Relaxed crystal structures

Sc2Mg3Co3 (R-3m), relaxed in r2SCAN:
{"group": "R-3m", "cell": {"a": 4.524, "c": 22.847}, "sites": [["Sc", "6c", 0, 0, 0.1312], ["Mg", "3a", 0, 0, 0], ["Mg", "6c", 0, 0, 0.3849], ["Co", "3b", 0, 0, 0.5], ["Co", "6c", 0, 0, 0.2484]]}

Sc2Mg3Co3 (P4/mmm), relaxed in r2SCAN:
{"group": "P4/mmm", "cell": {"a": 3.148, "c": 13.712}, "sites": [["Co", "1a", 0, 0, 0], ["Sc", "2h", 0.5, 0.5, 0.1153], ["Co", "2g", 0, 0, 0.2284], ["Mg", "2h", 0.5, 0.5, 0.3371], ["Mg", "1b", 0, 0, 0.5]]}

Sc2Mg3Co3 (P-3m1), relaxed in r2SCAN:
{"group": "P-3m1", "cell": {"a": 4.953, "c": 32.653}, "sites": [["Co", "1a", 0, 0, 0], ["Sc", "2d", "1/3", "2/3", 0.0142], ["Co", "6i", 0.8325, 0.1675, 0.0597], ["Sc", "2d", "1/3", "2/3", 0.1045], ["Co", "2d", "2/3", "1/3", 0.1198], ["Sc", "2c", 0, 0, 0.132], ["Co", "6i", 0.5001, 0.4999, 0.1815], ["Sc", "2c", 0, 0, 0.2199], ["Mg", "2d", "1/3", "2/3", 0.252], ["Sc", "2d", "2/3", "1/3", 0.2675], ["Mg", "2c", 0, 0, 0.3123], ["Mg", "2d", "1/3", "2/3", 0.3416], ["Mg", "2d", "2/3", "1/3", 0.3716], ["Mg", "2c", 0, 0, 0.4063], ["Mg", "2d", "1/3", "2/3", 0.4372], ["Mg", "2d", "2/3", "1/3", 0.4677], ["Mg", "1b", 0, 0, 0.5]]}

Sc2Mg3Co3 (P-3m1), relaxed in r2SCAN:
{"group": "P-3m1", "cell": {"a": 4.942, "c": 65.968}, "sites": [["Sc", "2d", "2/3", "1/3", 0.0002], ["Sc", "2c", 0, 0, 0.0224], ["Co", "6i", 0.5012, 0.4988, 0.0412], ["Sc", "2c", 0, 0, 0.0657], ["Co", "2d", "1/3", "2/3", 0.072], ["Sc", "2d", "2/3", "1/3", 0.0795], ["Co", "6i", 0.1672, 0.8328, 0.1017], ["Sc", "2d", "2/3", "1/3", 0.1243], ["Co", "2c", 0, 0, 0.1314], ["Sc", "2d", "1/3", "2/3", 0.1385], ["Co", "6i", 0.8325, 0.1675, 0.1609], ["Sc", "2d", "1/3", "2/3", 0.1833], ["Co", "2d", "2/3", "1/3", 0.1907], ["Sc", "2c", 0, 0, 0.1971], ["Co", "6i", 0.4994, 0.5006, 0.2214], ["Sc", "2c", 0, 0, 0.2406], ["Mg", "2d", "1/3", "2/3", 0.2585], ["Mg", "2d", "2/3", "1/3", 0.2618], ["Mg", "2c", 0, 0, 0.2875], ["Mg", "2d", "1/3", "2/3", 0.3067], ["Mg", "2d", "2/3", "1/3", 0.3147], ["Sc", "2c", 0, 0, 0.3348], ["Mg", "2d", "1/3", "2/3", 0.3532], ["Mg", "2d", "2/3", "1/3", 0.3638], ["Mg", "2c", 0, 0, 0.3821], ["Mg", "2d", "1/3", "2/3", 0.3995], ["Mg", "2d", "2/3", "1/3", 0.4135], ["Mg", "2c", 0, 0, 0.4296], ["Mg", "2d", "1/3", "2/3", 0.4458], ["Mg", "2d", "2/3", "1/3", 0.4606], ["Mg", "2c", 0, 0, 0.4765], ["Mg", "2d", "1/3", "2/3", 0.4924]]}

Sc2Mg3Co3 (R-3m), relaxed in r2SCAN:
{"group": "R-3m", "cell": {"a": 4.945, "c": 178.708}, "sites": [["Co", "9e", 0.5, 0, 0], ["Sc", "6c", 0, 0, 0.0083], ["Co", "6c", 0, 0, 0.3442], ["Sc", "6c", 0, 0, 0.6802], ["Co", "18h", 0.1667, 0.8333, 0.0218], ["Sc", "6c", 0, 0, 0.6968], ["Co", "6c", 0, 0, 0.0327], ["Sc", "6c", 0, 0, 0.3687], ["Co", "18h", 0.8324, 0.1676, 0.0436], ["Sc", "6c", 0, 0, 0.3852], ["Co", "6c", 0, 0, 0.7213], ["Sc", "6c", 0, 0, 0.057], ["Co", "18h", 0.4993, 0.5007, 0.066], ["Sc", "6c", 0, 0, 0.073], ["Mg", "6c", 0, 0, 0.413], ["Mg", "6c", 0, 0, 0.7474], ["Mg", "6c", 0, 0, 0.0903], ["Mg", "6c", 0, 0, 0.4309], ["Mg", "6c", 0, 0, 0.7667], ["Sc", "6c", 0, 0, 0.1078], ["Mg", "6c", 0, 0, 0.4482], ["Mg", "6c", 0, 0, 0.7846], ["Mg", "6c", 0, 0, 0.1254], ["Mg", "6c", 0, 0, 0.466], ["Mg", "6c", 0, 0, 0.8031], ["Sc", "6c", 0, 0, 0.1431], ["Mg", "6c", 0, 0, 0.483], ["Mg", "6c", 0, 0, 0.8208], ["Mg", "6c", 0, 0, 0.1607], ["Mg", "3b", 0, 0, 0.5]]}

Sc2Mg3Co3 (R-3m), relaxed in r2SCAN:
{"group": "R-3m", "cell": {"a": 4.885, "c": 20.519}, "sites": [["Co", "9e", 0.5, 0, 0], ["Sc", "6c", 0, 0, 0.0698], ["Mg", "6c", 0, 0, 0.2165], ["Mg", "3b", 0, 0, 0.5]]}

Sc2Mg3Co3 (P21/m), relaxed in r2SCAN:
{"group": "P2_1/m", "cell": {"a": 4.865, "b": 4.869, "c": 23.882, "beta": 92.79}, "sites": [["Sc", "2e", 0.0175, 0.25, 0.1132], ["Sc", "2e", 0.2191, 0.25, 0.2519], ["Sc", "2e", 0.352, 0.25, 0.7428], ["Sc", "2e", 0.5027, 0.25, 0.038], ["Mg", "2e", 0.239, 0.25, 0.4185], ["Mg", "2e", 0.2829, 0.25, 0.5818], ["Mg", "2e", 0.7253, 0.25, 0.338], ["Mg", "2e", 0.7567, 0.25, 0.5002], ["Mg", "2e", 0.8119, 0.25, 0.6587], ["Mg", "2e", 0.9409, 0.25, 0.8204], ["Co", "2a", 0, 0, 0], ["Co", "2e", 0.2338, 0.25, 0.9267], ["Co", "2e", 0.7291, 0.25, 0.2184], ["Co", "2e", 0.7391, 0.25, 0.9262], ["Co", "4f", 0.4774, 0.0032, 0.8526]]}
